Relaxed structures: Ti4Ga2AlGe5

In Ti4Ga2AlGe5, one Ti atom in 16 (12-fold site) was replaced by Zr, Nb or Hf. All runs used one cell of 48 atoms, in which the atoms and the lattice relaxed.

Ti4Ga2AlGe5 (C2), relaxed in r2SCAN:
{"group": "C2", "cell": {"a": 5.235, "b": 5.235, "c": 14.178, "beta": 100.63}, "sites": [["Al", "2b", 0, 0.75, 0.5], ["Ga", "4c", 0.1625, 0.5, 0.3251], ["Ge", "2a", 0, 0.0002, 0], ["Ge", "2a", 0, 0.5001, 0], ["Ge", "2b", 0, 0.2498, 0.5], ["Ge", "4c", 0.1501, 0.25, 0.8001], ["Ti", "4c", 0.1741, 0, 0.3483], ["Ti", "4c", 0.1764, 0.75, 0.8526]]}

Ti4Ga2AlGe5 (C2), relaxed in PBEsol:
{"group": "C2", "cell": {"a": 5.215, "b": 5.216, "c": 14.006, "beta": 100.72}, "sites": [["Al", "2b", 0, 0.7499, 0.5], ["Ga", "4c", 0.1625, 0.5, 0.325], ["Ge", "2a", 0, 0.0002, 0], ["Ge", "2a", 0, 0.5002, 0], ["Ge", "2b", 0, 0.2498, 0.5], ["Ge", "4c", 0.1514, 0.25, 0.8027], ["Ti", "4c", 0.1735, 0, 0.3472], ["Ti", "4c", 0.1761, 0.75, 0.8521]]}

Ti4Ga2AlGe5 (C2), relaxed in HSE06:
{"group": "C2", "cell": {"a": 5.231, "b": 5.231, "c": 14.095, "beta": 100.68}, "sites": [["Al", "2b", 0, 0.7499, 0.5], ["Ga", "4c", 0.1627, 0.5, 0.3255], ["Ge", "2a", 0, 0.0002, 0], ["Ge", "2a", 0, 0.5003, 0], ["Ge", "2b", 0, 0.2497, 0.5], ["Ge", "4c", 0.1508, 0.25, 0.8015], ["Ti", "4c", 0.1737, 0, 0.3475], ["Ti", "4c", 0.1762, 0.75, 0.8524]]}

Ti4Ga2AlGe5 (C2), relaxed in HSE12:
{"group": "C2", "cell": {"a": 5.219, "b": 5.219, "c": 14.066, "beta": 100.68}, "sites": [["Al", "2b", 0, 0.7499, 0.5], ["Ga", "4c", 0.1627, 0.5, 0.3257], ["Ge", "2a", 0, 0.0003, 0], ["Ge", "2a", 0, 0.5004, 0], ["Ge", "2b", 0, 0.2497, 0.5], ["Ge", "4c", 0.1507, 0.25, 0.8013], ["Ti", "4c", 0.1736, 0, 0.3474], ["Ti", "4c", 0.1762, 0.7499, 0.8523]]}

Zr substituting for Ti (12-fold site) in Ti4Ga2AlGe5 (C2), 1 in 16, relaxed in r2SCAN:
48
Lattice="-7.4191 0.0002 0.0004 -0.0002 7.4158 0.0006 -1.8541 1.853 -14.014" pbc="T T T"
Ti -7.418 1.853 -11.962
Ti -3.709 1.853 -11.963
Ti -7.419 5.561 -11.963
Zr -3.709 5.561 -11.925
Ge -5.6 3.667 -11.178
Ge -1.818 3.667 -11.178
Ge -5.6 7.455 -11.177
Ge -1.818 7.455 -11.177
Ga -7.419 3.705 -9.416
Ga -3.709 3.693 -9.446
Ga -7.419 7.418 -9.415
Ga -3.709 7.429 -9.446
Ti -5.568 1.853 -9.101
Ti -1.85 1.853 -9.101
Ti -5.567 5.561 -9.113
Ti -1.852 5.561 -9.113
Al -7.419 1.854 -6.987
Al -3.709 1.854 -6.992
Ge -5.562 3.708 -6.994
Ge -1.855 3.708 -6.995
Al -7.419 5.561 -6.996
Al -3.709 5.561 -6.998
Ge -5.562 7.416 -6.995
Ge -1.855 7.416 -6.994
Ti -7.419 3.71 -4.88
Ti -3.709 3.708 -4.883
Ti -7.419 7.414 -4.88
Ti -3.709 7.415 -4.883
Ga -5.564 1.853 -4.559
Ga -1.855 1.855 -4.559
Ga -5.563 5.563 -4.56
Ga -1.856 5.56 -4.561
Ge -5.564 3.708 -2.819
Ge -1.855 3.708 -2.814
Ge -5.564 7.416 -2.812
Ge -1.855 7.415 -2.822
Ti -3.715 1.85 -2.085
Ti -7.414 1.85 -2.086
Ti -7.414 5.566 -2.085
Ti -3.715 5.566 -2.084
Ge -1.855 1.832 -0.052
Ge -1.855 5.583 -0.052
Ge -5.564 1.852 -0.015
Ge -7.399 3.708 -0.048
Ge -3.731 3.707 -0.047
Ge -5.565 5.564 -0.015
Ge -7.419 7.416 -0.016
Ge -3.711 7.416 -0.016

Zr substituting for Ti (12-fold site) in Ti4Ga2AlGe5 (C2), 1 in 16, relaxed in PBEsol:
48
Lattice="-7.3906 -0.0001 0.0003 0.0001 7.3866 0.0004 -1.8471 1.8458 -13.8359" pbc="T T T"
Ti -7.39 1.846 -11.805
Ti -3.694 1.846 -11.803
Ti -7.39 5.539 -11.803
Zr -3.694 5.539 -11.767
Ge -5.578 3.652 -11.073
Ge -1.811 3.652 -11.074
Ge -5.578 7.425 -11.073
Ge -1.811 7.425 -11.073
Ga -7.39 3.69 -9.299
Ga -3.694 3.679 -9.327
Ga -7.39 7.389 -9.299
Ga -3.695 7.399 -9.326
Ti -5.546 1.846 -9.002
Ti -1.843 1.846 -9.003
Ti -5.546 5.539 -9.013
Ti -1.843 5.54 -9.014
Al -7.39 1.847 -6.901
Al -3.695 1.847 -6.905
Ge -5.541 3.694 -6.906
Ge -1.848 3.694 -6.906
Al -7.39 5.54 -6.907
Al -3.694 5.54 -6.91
Ge -5.54 7.386 -6.906
Ge -1.848 7.387 -6.906
Ti -7.391 3.695 -4.802
Ti -3.695 3.694 -4.805
Ti -7.391 7.385 -4.803
Ti -3.695 7.386 -4.805
Ga -5.542 1.846 -4.5
Ga -1.848 1.848 -4.499
Ga -5.542 5.541 -4.502
Ga -1.848 5.539 -4.501
Ge -5.543 3.693 -2.746
Ge -1.848 3.694 -2.74
Ge -5.543 7.386 -2.741
Ge -1.848 7.386 -2.748
Ti -7.385 1.842 -2.066
Ti -3.701 1.842 -2.065
Ti -7.385 5.544 -2.065
Ti -3.701 5.544 -2.064
Ge -1.848 1.826 -0.05
Ge -1.848 5.56 -0.05
Ge -5.543 1.843 -0.014
Ge -7.371 3.692 -0.045
Ge -3.716 3.693 -0.044
Ge -5.543 5.542 -0.013
Ge -7.39 7.386 -0.015
Ge -3.697 7.386 -0.014

Zr substituting for Ti (12-fold site) in Ti4Ga2AlGe5 (C2), 1 in 16, relaxed in HSE06:
48
Lattice="-7.4155 -0.0001 0.0004 0.0001 7.4072 0.0006 -1.8532 1.8507 -13.928" pbc="T T T"
Ti -7.415 1.851 -11.883
Ti -3.706 1.851 -11.888
Ti -7.415 5.554 -11.886
Zr -3.706 5.554 -11.847
Ge -5.598 3.661 -11.13
Ge -1.816 3.66 -11.13
Ge -5.598 7.448 -11.129
Ge -1.816 7.448 -11.13
Ga -7.415 3.699 -9.354
Ga -3.707 3.687 -9.383
Ga -7.415 7.41 -9.354
Ga -3.707 7.422 -9.383
Ti -5.565 1.851 -9.055
Ti -1.849 1.851 -9.055
Ti -5.565 5.554 -9.069
Ti -1.849 5.555 -9.07
Al -7.415 5.555 -6.954
Al -3.707 5.555 -6.956
Al -7.415 1.851 -6.943
Al -3.707 1.852 -6.949
Ge -5.559 3.704 -6.949
Ge -1.854 3.704 -6.95
Ge -5.559 7.407 -6.95
Ge -1.854 7.408 -6.949
Ti -7.415 3.706 -4.839
Ti -3.708 3.704 -4.842
Ti -7.416 7.404 -4.839
Ti -3.707 7.407 -4.842
Ga -5.561 1.85 -4.536
Ga -1.854 1.854 -4.537
Ga -5.56 5.557 -4.538
Ga -1.855 5.554 -4.539
Ge -5.561 3.704 -2.782
Ge -1.854 3.704 -2.777
Ge -5.561 7.407 -2.775
Ge -1.854 7.407 -2.785
Ti -7.41 1.848 -2.075
Ti -3.713 1.848 -2.073
Ti -7.41 5.559 -2.074
Ti -3.713 5.559 -2.073
Ge -1.855 1.828 -0.055
Ge -1.855 5.578 -0.055
Ge -5.562 1.85 -0.016
Ge -7.397 3.703 -0.047
Ge -3.728 3.703 -0.045
Ge -5.562 5.555 -0.016
Ge -7.413 7.407 -0.016
Ge -3.711 7.407 -0.015

Nb substituting for Ti (12-fold site) in Ti4Ga2AlGe5 (C2), 1 in 16, relaxed in r2SCAN:
48
Lattice="-7.3961 0 0.0002 0 7.4015 0.0004 -1.8487 1.8497 -13.9745" pbc="T T T"
Ge -5.545 1.85 -13.972
Ge -7.397 3.699 -13.972
Ge -7.395 7.401 -13.972
Ge -1.851 9.25 -13.971
Ti -7.395 1.85 -11.932
Ti -3.697 1.85 -11.917
Ti -7.395 5.55 -11.928
Nb -3.697 5.55 -11.942
Ge -5.552 3.696 -11.17
Ge -1.844 3.696 -11.17
Ge -5.552 7.404 -11.169
Ge -1.844 7.404 -11.17
Ga -7.395 3.711 -9.415
Ga -3.698 3.694 -9.413
Ga -7.396 7.39 -9.414
Ga -3.697 7.407 -9.412
Ti -5.554 1.85 -9.103
Ti -1.841 1.85 -9.103
Ti -5.54 5.551 -9.092
Ti -1.856 5.551 -9.092
Al -7.396 1.85 -6.986
Al -3.698 1.85 -6.989
Ge -5.547 3.702 -6.983
Ge -1.848 3.702 -6.983
Al -7.396 5.551 -6.983
Al -3.698 5.551 -6.983
Ge -5.547 7.401 -6.984
Ge -1.849 7.4 -6.982
Ti -7.397 3.698 -4.87
Ti -3.697 3.701 -4.87
Ti -7.395 7.404 -4.871
Ti -3.699 7.401 -4.871
Ga -5.546 1.85 -4.545
Ga -1.85 1.851 -4.543
Ga -5.548 5.551 -4.544
Ga -1.848 5.551 -4.541
Ge -5.547 3.7 -2.802
Ge -1.849 3.7 -2.799
Ge -5.547 7.402 -2.799
Ge -1.849 7.402 -2.8
Ti -7.394 1.846 -2.059
Ti -3.701 1.846 -2.061
Ti -7.394 5.555 -2.06
Ti -3.701 5.555 -2.06
Ge -1.848 1.847 -0.016
Ge -7.385 3.701 -0.023
Ge -3.71 3.699 -0.023
Ge -1.85 5.554 -0.016

Nb substituting for Ti (12-fold site) in Ti4Ga2AlGe5 (C2), 1 in 16, relaxed in PBEsol:
48
Lattice="-7.3673 -0.0002 0.0001 0.0002 7.373 0.0002 -1.8417 1.8428 -13.8059" pbc="T T T"
Ge -5.523 1.843 -13.804
Ge -1.845 9.215 -13.803
Ti -7.367 1.843 -11.782
Ti -3.683 1.843 -11.766
Ti -7.367 5.529 -11.777
Nb -3.683 5.529 -11.792
Ge -5.532 3.68 -11.068
Ge -1.835 3.68 -11.068
Ge -5.532 7.378 -11.067
Ge -1.835 7.378 -11.068
Ga -7.367 3.695 -9.3
Ga -3.683 3.681 -9.3
Ga -7.367 7.363 -9.299
Ga -3.683 7.378 -9.3
Ti -5.532 1.843 -9.008
Ti -1.835 1.843 -9.008
Ti -5.519 5.529 -8.998
Ti -1.848 5.529 -8.998
Al -7.367 1.843 -6.901
Al -3.683 1.843 -6.904
Ge -5.525 3.688 -6.898
Ge -1.841 3.688 -6.898
Al -7.367 5.53 -6.899
Al -3.683 5.53 -6.899
Ge -5.525 7.372 -6.899
Ge -1.841 7.372 -6.897
Ti -7.368 3.684 -4.796
Ti -3.683 3.688 -4.796
Ti -7.366 7.375 -4.797
Ti -3.685 7.372 -4.797
Ga -5.525 1.843 -4.489
Ga -1.842 1.844 -4.487
Ga -5.526 5.53 -4.488
Ga -1.841 5.53 -4.486
Ge -5.526 3.686 -2.734
Ge -1.842 3.686 -2.731
Ge -5.525 7.373 -2.731
Ge -1.842 7.373 -2.733
Ti -7.365 1.839 -2.042
Ti -3.686 1.839 -2.044
Ti -7.365 5.534 -2.044
Ti -3.686 5.534 -2.043
Ge -5.526 1.839 0.001
Ge -1.841 1.841 -0.019
Ge -7.354 3.686 -0.025
Ge -3.697 3.685 -0.025
Ge -5.525 5.533 0.001
Ge -1.842 5.531 -0.019

Nb substituting for Ti (12-fold site) in Ti4Ga2AlGe5 (C2), 1 in 16, relaxed in HSE06:
48
Lattice="-7.3905 0.0001 0.0004 -0.0001 7.393 0.0008 -1.8469 1.8468 -13.8934" pbc="T T T"
Ge -5.542 1.847 -13.889
Ge -1.848 1.846 -13.888
Ge -7.391 3.695 -13.889
Ge -7.389 7.391 -13.889
Ti -7.389 1.847 -11.861
Ti -7.389 5.543 -11.863
Nb -3.694 5.543 -11.877
Ti -3.694 1.847 -11.845
Ge -5.548 3.694 -11.124
Ge -1.842 3.694 -11.124
Ge -5.548 7.392 -11.123
Ge -1.842 7.392 -11.123
Ga -7.39 3.708 -9.358
Ga -3.695 3.691 -9.356
Ga -7.39 7.38 -9.356
Ga -3.694 7.396 -9.355
Ti -5.55 1.847 -9.06
Ti -1.839 1.848 -9.06
Ti -5.536 5.544 -9.043
Ti -1.854 5.544 -9.043
Al -7.39 1.848 -6.946
Al -3.695 1.848 -6.948
Ge -5.543 3.698 -6.942
Ge -1.846 3.698 -6.943
Al -7.39 5.545 -6.939
Al -3.695 5.544 -6.94
Ge -5.543 7.391 -6.943
Ge -1.847 7.391 -6.941
Ti -7.391 3.692 -4.83
Ti -3.694 3.697 -4.829
Ti -7.389 7.397 -4.831
Ti -3.696 7.392 -4.83
Ga -5.542 1.848 -4.524
Ga -1.848 1.848 -4.522
Ga -5.544 5.544 -4.523
Ga -1.846 5.544 -4.519
Ge -5.543 3.696 -2.765
Ge -1.847 3.696 -2.762
Ge -5.543 7.393 -2.762
Ge -1.848 7.393 -2.763
Ti -7.388 1.843 -2.051
Ti -3.698 1.843 -2.053
Ti -3.698 5.55 -2.052
Ti -7.388 5.55 -2.052
Ge -1.847 1.846 -0.015
Ge -7.379 3.696 -0.024
Ge -3.707 3.696 -0.025
Ge -1.848 5.547 -0.015

Hf substituting for Ti (12-fold site) in Ti4Ga2AlGe5 (C2), 1 in 16, relaxed in r2SCAN:
48
Lattice="-7.4158 0.0002 0.0004 -0.0002 7.4142 0.0005 -1.8532 1.8527 -13.9942" pbc="T T T"
Ti -7.415 1.853 -11.942
Ti -3.707 1.853 -11.947
Ti -7.415 5.56 -11.943
Hf -3.707 5.56 -11.9
Ge -5.592 3.67 -11.169
Ge -1.823 3.67 -11.17
Ge -5.592 7.45 -11.169
Ge -1.823 7.45 -11.169
Ga -7.415 3.707 -9.409
Ga -3.707 3.691 -9.433
Ga -7.415 7.413 -9.409
Ga -3.707 7.429 -9.433
Ti -5.566 1.853 -9.094
Ti -1.849 1.853 -9.095
Ti -5.559 5.56 -9.11
Ti -1.856 5.56 -9.111
Al -7.415 1.853 -6.981
Al -3.707 1.853 -6.984
Ge -5.56 3.707 -6.987
Ge -1.854 3.707 -6.987
Al -7.416 5.56 -6.992
Al -3.707 5.56 -6.991
Ge -5.56 7.414 -6.987
Ge -1.854 7.414 -6.987
Ti -7.415 3.71 -4.875
Ti -3.708 3.707 -4.877
Ti -7.416 7.411 -4.875
Ti -3.707 7.414 -4.877
Ga -5.562 1.852 -4.551
Ga -1.853 1.855 -4.552
Ga -5.561 5.562 -4.553
Ga -1.855 5.559 -4.554
Ge -5.562 3.707 -2.812
Ge -1.854 3.707 -2.808
Ge -5.562 7.414 -2.806
Ge -1.854 7.414 -2.815
Ti -7.412 1.852 -2.077
Ti -3.712 1.852 -2.076
Ti -7.412 5.563 -2.076
Ti -3.712 5.563 -2.075
Ge -1.854 1.834 -0.043
Ge -5.562 1.852 -0.013
Ge -7.4 3.707 -0.035
Ge -3.725 3.707 -0.034
Ge -5.562 5.562 -0.012
Ge -1.855 5.58 -0.042
Ge -7.414 7.414 -0.014
Ge -3.711 7.414 -0.013

Hf substituting for Ti (12-fold site) in Ti4Ga2AlGe5 (C2), 1 in 16, relaxed in PBEsol:
48
Lattice="-7.3882 -0.0002 0.0003 0.0002 7.3858 0.0004 -1.8465 1.8457 -13.8192" pbc="T T T"
Ti -7.388 1.845 -11.788
Ti -3.693 1.845 -11.791
Ti -7.388 5.538 -11.786
Hf -3.693 5.538 -11.744
Ge -5.572 3.655 -11.066
Ge -1.815 3.654 -11.066
Ge -5.572 7.422 -11.066
Ge -1.815 7.422 -11.066
Ga -7.388 3.693 -9.293
Ga -3.693 3.676 -9.315
Ga -7.387 7.385 -9.293
Ga -3.693 7.401 -9.315
Ti -5.546 1.846 -8.997
Ti -1.841 1.846 -8.997
Ti -5.539 5.539 -9.012
Ti -1.848 5.539 -9.012
Al -7.388 1.846 -6.895
Al -3.693 1.846 -6.898
Ge -5.539 3.693 -6.9
Ge -1.847 3.693 -6.9
Al -7.388 5.539 -6.904
Al -3.693 5.539 -6.904
Ge -5.539 7.386 -6.9
Ge -1.847 7.386 -6.9
Ti -7.388 3.695 -4.798
Ti -3.694 3.693 -4.8
Ti -7.389 7.383 -4.798
Ti -3.693 7.386 -4.8
Ga -5.541 1.845 -4.494
Ga -1.847 1.848 -4.494
Ga -5.54 5.541 -4.495
Ga -1.848 5.538 -4.496
Ge -5.541 3.693 -2.741
Ge -1.847 3.693 -2.737
Ge -5.541 7.385 -2.735
Ge -1.847 7.385 -2.742
Ti -7.384 1.844 -2.059
Ti -3.699 1.844 -2.057
Ti -7.384 5.541 -2.058
Ti -3.699 5.542 -2.057
Ge -5.541 1.845 -0.012
Ge -1.848 1.826 -0.043
Ge -7.373 3.692 -0.035
Ge -3.71 3.692 -0.034
Ge -5.541 5.54 -0.011
Ge -1.848 5.559 -0.043
Ge -7.385 7.385 -0.013
Ge -3.698 7.385 -0.013

Hf substituting for Ti (12-fold site) in Ti4Ga2AlGe5 (C2), 1 in 16, relaxed in HSE06:
48
Lattice="-7.4146 -0.0001 0.0004 0.0001 7.4063 0.0005 -1.8529 1.8506 -13.9137" pbc="T T T"
Ti -7.414 1.851 -11.87
Ti -3.706 1.851 -11.881
Ti -7.414 5.554 -11.871
Hf -3.706 5.554 -11.824
Ge -5.595 3.66 -11.122
Ge -1.819 3.66 -11.123
Ge -5.595 7.447 -11.122
Ge -1.818 7.447 -11.123
Ga -3.706 3.683 -9.372
Ga -3.706 7.425 -9.372
Ga -7.414 3.701 -9.347
Ga -7.414 7.407 -9.347
Ti -5.558 5.554 -9.07
Ti -1.855 5.554 -9.071
Ti -5.566 1.851 -9.048
Ti -1.848 1.851 -9.049
Al -7.414 5.554 -6.951
Al -3.706 5.554 -6.951
Al -7.414 1.851 -6.937
Al -3.707 1.852 -6.941
Ge -5.559 3.703 -6.943
Ge -1.854 3.703 -6.943
Ge -5.558 7.407 -6.944
Ge -1.854 7.408 -6.944
Ti -7.413 3.707 -4.836
Ti -3.708 3.703 -4.838
Ti -7.415 7.402 -4.835
Ti -3.706 7.406 -4.837
Ga -5.561 1.85 -4.53
Ga -1.853 1.853 -4.531
Ga -5.559 5.557 -4.533
Ga -1.855 5.553 -4.534
Ge -5.561 3.703 -2.778
Ge -1.854 3.704 -2.774
Ge -5.561 7.406 -2.771
Ge -1.854 7.406 -2.78
Ti -7.41 1.851 -2.069
Ti -3.712 1.851 -2.068
Ti -7.41 5.556 -2.068
Ti -3.712 5.556 -2.067
Ge -1.855 1.826 -0.051
Ge -1.854 5.579 -0.05
Ge -5.561 1.852 -0.016
Ge -7.401 3.702 -0.038
Ge -3.723 3.702 -0.036
Ge -5.561 5.553 -0.016
Ge -7.409 7.406 -0.016
Ge -3.714 7.406 -0.015

Hf substituting for Ti (12-fold site) in Ti4Ga2AlGe5 (C2), 1 in 16, relaxed in HSE12:
48
Lattice="-7.3994 -0.0002 0.0003 0.0002 7.3884 0.0005 -1.8493 1.8462 -13.8849" pbc="T T T"
Ti -3.699 1.846 -11.857
Ti -7.399 1.846 -11.843
Ti -7.399 5.541 -11.846
Hf -3.699 5.541 -11.796
Ge -5.584 3.65 -11.096
Ge -1.814 3.65 -11.097
Ge -5.584 7.431 -11.096
Ge -1.814 7.431 -11.097
Ga -3.699 3.673 -9.35
Ga -3.699 7.408 -9.35
Ga -7.399 3.691 -9.325
Ga -7.398 7.389 -9.325
Ti -5.548 5.54 -9.054
Ti -1.85 5.541 -9.055
Ti -5.555 1.846 -9.03
Ti -1.843 1.846 -9.03
Al -7.399 1.847 -6.921
Al -3.699 1.847 -6.926
Ge -5.547 3.694 -6.927
Ge -1.85 3.694 -6.927
Al -7.399 5.541 -6.937
Al -3.699 5.541 -6.937
Ge -5.547 7.389 -6.927
Ge -1.85 7.39 -6.927
Ti -7.398 3.699 -4.825
Ti -3.701 3.694 -4.828
Ti -7.4 7.384 -4.824
Ti -3.698 7.388 -4.827
Ga -5.55 1.845 -4.522
Ga -1.849 1.849 -4.523
Ga -5.547 5.543 -4.525
Ga -1.852 5.54 -4.527
Ge -5.549 3.695 -2.776
Ge -1.85 3.695 -2.771
Ge -5.549 7.388 -2.768
Ge -1.85 7.388 -2.778
Ti -7.395 1.847 -2.065
Ti -3.704 1.846 -2.063
Ti -7.395 5.542 -2.064
Ti -3.704 5.542 -2.063
Ge -1.851 1.819 -0.054
Ge -1.851 5.567 -0.054
Ge -5.549 1.848 -0.019
Ge -7.386 3.693 -0.038
Ge -3.714 3.693 -0.036
Ge -5.55 5.538 -0.019
Ge -7.392 7.388 -0.016
Ge -3.708 7.388 -0.015
